Relaxed surfaces of Sb2Te2S (R-3m)

Miller indices refer to the conventional cell with roughly a = 4.1 Å, c = 29.3 Å. A slab's termination, or an adsorbate's site, needn't be the most stable one. Unless it was free, the lattice is the bulk crystal's, which may come from another functional.

A (0001) slab (2 S, 4 Sb and 4 Te atoms), relaxed in r2SCAN+rVV10:
10
Lattice="4.1556 0 0 -2.0778 3.5988 0 0 0 31.1139" pbc="T T F"
Te 0 0 7.14
Sb 2.078 1.2 8.877
S 0 2.399 10.542
Sb 0 0 12.2
Te 2.078 1.2 13.946
Te 0 2.399 17.168
Sb 0 0 18.914
S 2.078 1.2 20.572
Sb 0 2.399 22.237
Te 0 0 23.974
